Relaxed structures from a DFT study of SiCl4 adsorbed on amorphous Si3N4 with 4.3 NH2 and 4.3 NH per nm²

They can include metastable forms and reference structures, such as a clean host or a free molecule. Learned potentials proposed many of the starting structures, and made any amorphous part.

A slab (Cl4H28N46Si32), relaxed in r2SCAN+rVV10 with the first 39 atoms held:
110
Lattice="10.7284 0 0 0.5929 10.8538 0 0 0 30" pbc="T T F"
H 2.188 4.547 5
H 5.754 2.33 5.18
H 10.494 4.261 5.169
H 3.997 7.335 5.398
H 6.981 8.052 5.417
H 3.483 2.948 5.589
H 6.258 10.457 5.727
H 5.228 4.859 5.786
Si 1.007 4.577 5.898
H 1.956 8.568 6.009
H 10.335 1.802 6.179
N 3.734 6.919 6.282
Si 5.192 1.868 6.478
N 3.711 2.662 6.536
N 8.811 6.255 6.483
H 2.967 10.382 6.474
N 5.474 0.144 6.553
H 8.732 0.884 6.606
H 11.187 8.916 6.608
N 0.959 6.191 6.706
Si 7.428 7.49 6.714
N 8.138 0.096 6.828
Si 4.791 5.75 6.882
Si 2.231 7.385 6.867
N 10.335 8.554 7.019
N 1.193 3.546 7.276
Si 10.277 6.88 7.401
N 3.258 10.443 7.433
Si 10.619 2.415 7.501
N 6.178 6.616 7.522
Si 6.697 0.455 7.707
N 6.376 2.136 7.84
Si 2.889 3.427 7.774
Si 9.291 9.658 7.783
Si 8.696 4.95 7.914
N 7.897 8.588 7.904
N 9.094 3.269 7.985
N 3.942 4.813 8.137
N 2.371 7.853 8.543
Si 2.273 0.798 8.614
N 0.548 1.139 8.553
Si 3.49 9.261 8.632
Si 7.497 3.036 8.821
N 9.796 5.961 8.793
N 7.271 4.742 8.885
N 3.082 2.268 9.003
N 4.984 8.634 9.011
Si 6.644 8.913 9.05
Si 6.417 6.203 9.219
N 7.103 10.534 9.34
N 9.645 10.536 9.307
Si 3.897 5.107 9.818
N 3.433 10.565 9.805
Si 10.537 0.254 9.879
Si 1.949 7.073 10.11
N 7.05 7.58 10.101
N 4.995 6.294 10.223
N 2.268 5.346 10.267
N 7.809 2.48 10.441
Si 10.003 5.764 10.457
Si 8.422 10.36 10.508
Si 3.643 2.464 10.634
Si 4.693 7.944 10.629
N 0.969 9.671 10.591
N 4.605 3.825 10.652
N 11.09 7.057 10.781
N 10.484 4.132 10.878
N 3.026 7.995 11.145
N 4.742 1.282 11.231
N 10.501 1.351 11.247
Si 9.448 2.739 11.206
Si 4.387 10.71 11.261
Si 1.437 4.275 11.423
Si 10.624 8.597 11.425
N 8.952 8.895 11.365
Si 6.441 1.801 11.536
N 8.669 6.021 11.52
N 2.212 2.719 11.591
H 4.768 4.164 11.602
Si 7.9 7.548 11.575
N 5.269 9.281 11.588
Si 2.142 9.368 11.835
N 7.387 0.427 11.886
Si 1.298 1.395 12.229
H 6.502 3.939 12.345
N 2.944 10.832 12.303
H 8.864 5.646 12.441
H 5.676 9.11 12.502
H 7.852 10.743 12.732
N 6.365 3.019 12.751
N 0.847 8.851 12.87
N 9.13 2.858 13.013
N 1.386 4.901 13.023
H 1.077 5.862 13.103
N 7.11 7.685 13.081
H 8.467 2.14 13.321
H 8.763 3.733 13.375
H 10.069 2.62 13.487
H 2.263 4.814 13.531
H 6.547 6.933 13.467
Cl 4.893 5.256 13.745
H 0.931 8.233 13.664
N 0.748 1.794 13.828
H 7.51 8.264 13.804
H 0.489 0.978 14.374
H 1.429 2.328 14.357
Si 5.767 3.134 14.358
Cl 6.485 1.103 14.858
Cl 3.871 2.679 15.083
Cl 7.08 4.075 15.668

A slab (Cl4H28N46Si32), relaxed in r2SCAN+rVV10 with the first 39 atoms held:
110
Lattice="10.7284 0 0 0.5929 10.8538 0 0 0 30" pbc="T T F"
H 2.188 4.547 5
H 5.754 2.33 5.18
H 10.494 4.261 5.169
H 3.997 7.335 5.398
H 6.981 8.052 5.417
H 3.483 2.948 5.589
H 6.258 10.457 5.727
H 5.228 4.859 5.786
Si 1.007 4.577 5.898
H 1.956 8.568 6.009
H 10.335 1.802 6.179
N 3.734 6.919 6.282
Si 5.192 1.868 6.478
N 3.711 2.662 6.536
N 8.811 6.255 6.483
H 2.967 10.382 6.474
N 5.474 0.144 6.553
H 8.732 0.884 6.606
H 11.187 8.916 6.608
N 0.959 6.191 6.706
Si 7.428 7.49 6.714
N 8.138 0.096 6.828
Si 4.791 5.75 6.882
Si 2.231 7.385 6.867
N 10.335 8.554 7.019
N 1.193 3.546 7.276
Si 10.277 6.88 7.401
N 3.258 10.443 7.433
Si 10.619 2.415 7.501
N 6.178 6.616 7.522
Si 6.697 0.455 7.707
N 6.376 2.136 7.84
Si 2.889 3.427 7.774
Si 9.291 9.658 7.783
Si 8.696 4.95 7.914
N 7.897 8.588 7.904
N 9.094 3.269 7.985
N 3.942 4.813 8.137
N 2.371 7.853 8.543
Si 2.273 0.798 8.614
N 0.548 1.139 8.553
Si 3.49 9.261 8.632
Si 7.497 3.036 8.821
N 9.795 5.962 8.793
N 7.271 4.742 8.885
N 3.082 2.268 9.003
N 4.984 8.634 9.012
Si 6.644 8.913 9.05
Si 6.417 6.203 9.219
N 7.103 10.533 9.339
N 9.645 10.537 9.307
Si 3.897 5.107 9.818
N 3.433 10.565 9.805
Si 10.537 0.254 9.879
Si 1.949 7.073 10.11
N 7.051 7.579 10.101
N 4.995 6.295 10.223
N 2.268 5.346 10.266
N 7.809 2.479 10.441
Si 10.003 5.764 10.457
Si 8.422 10.361 10.507
Si 3.643 2.465 10.633
Si 4.693 7.944 10.629
N 0.969 9.671 10.592
N 4.605 3.825 10.652
N 11.09 7.058 10.781
N 10.483 4.132 10.876
N 3.025 7.994 11.145
N 4.741 1.283 11.231
N 10.501 1.351 11.247
Si 9.448 2.739 11.205
Si 4.386 10.71 11.261
Si 1.437 4.276 11.422
Si 10.624 8.597 11.426
N 8.952 8.896 11.363
Si 6.44 1.801 11.536
N 8.67 6.021 11.522
N 2.212 2.719 11.59
H 4.768 4.163 11.602
Si 7.9 7.549 11.575
N 5.269 9.281 11.588
Si 2.142 9.368 11.835
N 7.386 0.427 11.886
Si 1.298 1.395 12.228
H 6.5 3.938 12.347
N 2.943 10.832 12.303
H 8.872 5.657 12.445
H 5.674 9.11 12.503
H 7.849 10.741 12.73
N 6.366 3.017 12.752
N 0.847 8.851 12.871
N 9.131 2.86 13.012
N 1.386 4.9 13.022
H 1.08 5.862 13.103
N 7.115 7.688 13.083
H 8.462 2.149 13.322
H 8.773 3.739 13.373
H 10.067 2.616 13.485
H 2.262 4.81 13.531
H 6.552 6.94 13.476
H 0.93 8.236 13.667
N 0.75 1.795 13.828
Cl 4.901 5.255 13.754
H 7.507 8.281 13.798
H 0.498 0.981 14.379
H 1.425 2.341 14.352
Si 5.77 3.133 14.361
Cl 6.491 1.102 14.859
Cl 3.872 2.67 15.079
Cl 7.082 4.069 15.675

A slab (Cl4H28N46Si32), relaxed in r2SCAN+rVV10 with the first 39 atoms held:
110
Lattice="10.7284 0 0 0.5929 10.8538 0 0 0 30" pbc="T T F"
H 2.188 4.547 5
H 5.754 2.33 5.18
H 10.494 4.261 5.169
H 3.997 7.335 5.398
H 6.981 8.052 5.417
H 3.483 2.948 5.589
H 6.258 10.457 5.727
H 5.228 4.859 5.786
Si 1.007 4.577 5.898
H 1.956 8.568 6.009
H 10.335 1.802 6.179
N 3.734 6.919 6.282
Si 5.192 1.868 6.478
N 3.711 2.662 6.536
N 8.811 6.255 6.483
H 2.967 10.382 6.474
N 5.474 0.144 6.553
H 8.732 0.884 6.606
H 11.187 8.916 6.608
N 0.959 6.191 6.706
Si 7.428 7.49 6.714
N 8.138 0.096 6.828
Si 4.791 5.75 6.882
Si 2.231 7.385 6.867
N 10.335 8.554 7.019
N 1.193 3.546 7.276
Si 10.277 6.88 7.401
N 3.258 10.443 7.433
Si 10.619 2.415 7.501
N 6.178 6.616 7.522
Si 6.697 0.455 7.707
N 6.376 2.136 7.84
Si 2.889 3.427 7.774
Si 9.291 9.658 7.783
Si 8.696 4.95 7.914
N 7.897 8.588 7.904
N 9.094 3.269 7.985
N 3.942 4.813 8.137
N 2.371 7.853 8.543
Si 2.262 0.795 8.616
N 0.54 1.139 8.562
Si 3.485 9.261 8.629
Si 7.496 3.029 8.839
N 9.803 5.959 8.787
N 7.274 4.74 8.891
N 3.077 2.262 8.998
N 4.979 8.623 8.994
Si 6.637 8.917 9.039
Si 6.424 6.199 9.216
N 7.101 10.531 9.342
N 9.644 10.523 9.314
Si 3.917 5.099 9.821
N 3.426 10.559 9.808
Si 10.524 0.269 9.897
Si 1.962 7.07 10.099
N 7.035 7.59 10.098
N 5.013 6.283 10.249
N 2.292 5.347 10.265
N 7.786 2.461 10.46
Si 10.04 5.742 10.45
Si 8.423 10.34 10.507
Si 3.653 2.448 10.622
N 4.633 3.794 10.597
Si 4.699 7.944 10.611
N 0.965 9.682 10.607
N 10.533 4.114 10.838
N 11.109 7.056 10.759
N 3.033 7.995 11.138
N 4.74 1.268 11.239
N 10.48 1.355 11.271
Si 9.433 2.775 11.279
Si 4.378 10.705 11.263
Si 1.472 4.265 11.399
Si 10.635 8.579 11.419
N 8.959 8.865 11.367
Si 6.447 1.773 11.545
H 5.076 4.037 11.476
N 8.725 6.021 11.51
Si 7.923 7.509 11.539
N 2.226 2.696 11.584
N 5.263 9.277 11.579
Si 2.143 9.367 11.838
N 7.383 0.388 11.897
Si 1.269 1.4 12.226
H 8.592 5.326 12.237
N 2.942 10.83 12.319
H 5.796 9.125 12.428
H 7.855 10.67 12.721
N 6.191 2.829 12.865
N 8.997 3.204 12.908
N 0.853 8.82 12.874
N 1.627 4.992 12.955
N 7.053 7.655 13.037
H 1.293 5.939 13.057
H 6.878 3.487 13.195
H 6.41 6.91 13.278
H 8.536 2.454 13.414
H 5.318 2.829 13.365
H 9.844 3.418 13.428
H 0.952 8.164 13.634
H 1.367 4.423 13.75
N 0.785 1.842 13.83
H 7.643 7.841 13.839
H 10.754 1.272 14.186
H 1.551 1.767 14.489
Cl 3.838 7.883 14.534
Cl 5.561 10.747 14.794
Si 4.343 9.428 15.733
Cl 2.662 10.378 16.34
Cl 5.321 8.701 17.353

A slab (H28N46Si31), relaxed in r2SCAN+rVV10 with the first 39 atoms held:
105
Lattice="10.7284 0 0 0.5929 10.8538 0 0 0 26" pbc="T T F"
H 2.188 4.547 5
H 5.754 2.33 5.18
H 10.494 4.261 5.169
H 3.997 7.335 5.398
H 6.981 8.052 5.417
H 3.483 2.948 5.589
H 6.258 10.457 5.727
H 5.228 4.859 5.786
Si 1.007 4.577 5.898
H 1.956 8.568 6.009
H 10.335 1.802 6.179
N 3.734 6.919 6.282
Si 5.192 1.868 6.478
N 3.711 2.662 6.536
N 8.811 6.255 6.483
H 2.967 10.382 6.474
N 5.474 0.144 6.553
H 8.732 0.884 6.606
H 11.187 8.916 6.608
N 0.959 6.191 6.706
Si 7.428 7.49 6.714
N 8.138 0.096 6.828
Si 4.791 5.75 6.882
Si 2.231 7.385 6.867
N 10.335 8.554 7.019
N 1.193 3.546 7.276
Si 10.277 6.88 7.401
N 3.258 10.443 7.433
Si 10.619 2.415 7.501
N 6.178 6.616 7.522
Si 6.697 0.455 7.707
N 6.376 2.136 7.84
Si 2.889 3.427 7.774
Si 9.291 9.658 7.783
Si 8.696 4.95 7.914
N 7.897 8.588 7.904
N 9.094 3.269 7.985
N 3.942 4.813 8.137
N 2.371 7.853 8.543
Si 2.262 0.796 8.616
N 0.541 1.135 8.557
Si 3.484 9.262 8.63
Si 7.498 3.028 8.839
N 9.796 5.968 8.782
N 7.276 4.741 8.896
N 3.079 2.261 8.997
N 4.979 8.627 8.999
Si 6.638 8.919 9.039
Si 6.423 6.2 9.214
N 7.104 10.532 9.345
N 9.65 10.518 9.316
Si 3.923 5.09 9.826
N 3.425 10.561 9.811
Si 10.532 0.266 9.9
Si 1.964 7.063 10.103
N 7.032 7.591 10.099
N 5.012 6.282 10.247
N 2.298 5.337 10.283
Si 10.029 5.746 10.438
N 7.794 2.456 10.457
Si 8.428 10.336 10.509
Si 3.653 2.448 10.625
N 4.639 3.788 10.601
Si 4.702 7.944 10.613
N 0.965 9.676 10.614
N 10.51 4.113 10.788
N 11.107 7.047 10.756
N 3.036 7.986 11.144
N 4.739 1.27 11.251
N 10.5 1.358 11.264
Si 9.446 2.758 11.272
Si 4.375 10.706 11.269
Si 1.428 4.236 11.366
Si 10.638 8.57 11.424
N 8.96 8.859 11.373
Si 6.457 1.772 11.544
H 5.112 4.003 11.475
N 8.734 6.03 11.519
Si 7.916 7.512 11.543
N 2.217 2.701 11.577
N 5.26 9.277 11.587
Si 2.142 9.356 11.842
N 7.389 0.385 11.897
H 8.512 5.304 12.188
Si 1.279 1.388 12.266
N 2.941 10.816 12.327
H 5.763 9.117 12.453
H 7.899 10.685 12.736
N 6.229 2.895 12.82
N 9.087 3.187 12.922
N 0.862 8.79 12.874
N 1.304 4.844 12.996
N 7.031 7.632 13.035
H 0.962 5.797 13.057
H 7.064 3.318 13.21
H 9.849 3.746 13.297
H 6.407 6.865 13.254
H 8.977 2.381 13.528
H 5.52 2.685 13.506
H 2.167 4.783 13.525
H 0.966 8.123 13.623
H 7.621 7.803 13.841
N 0.857 1.656 13.908
H 0.755 2.612 14.216
H 1.43 1.137 14.556
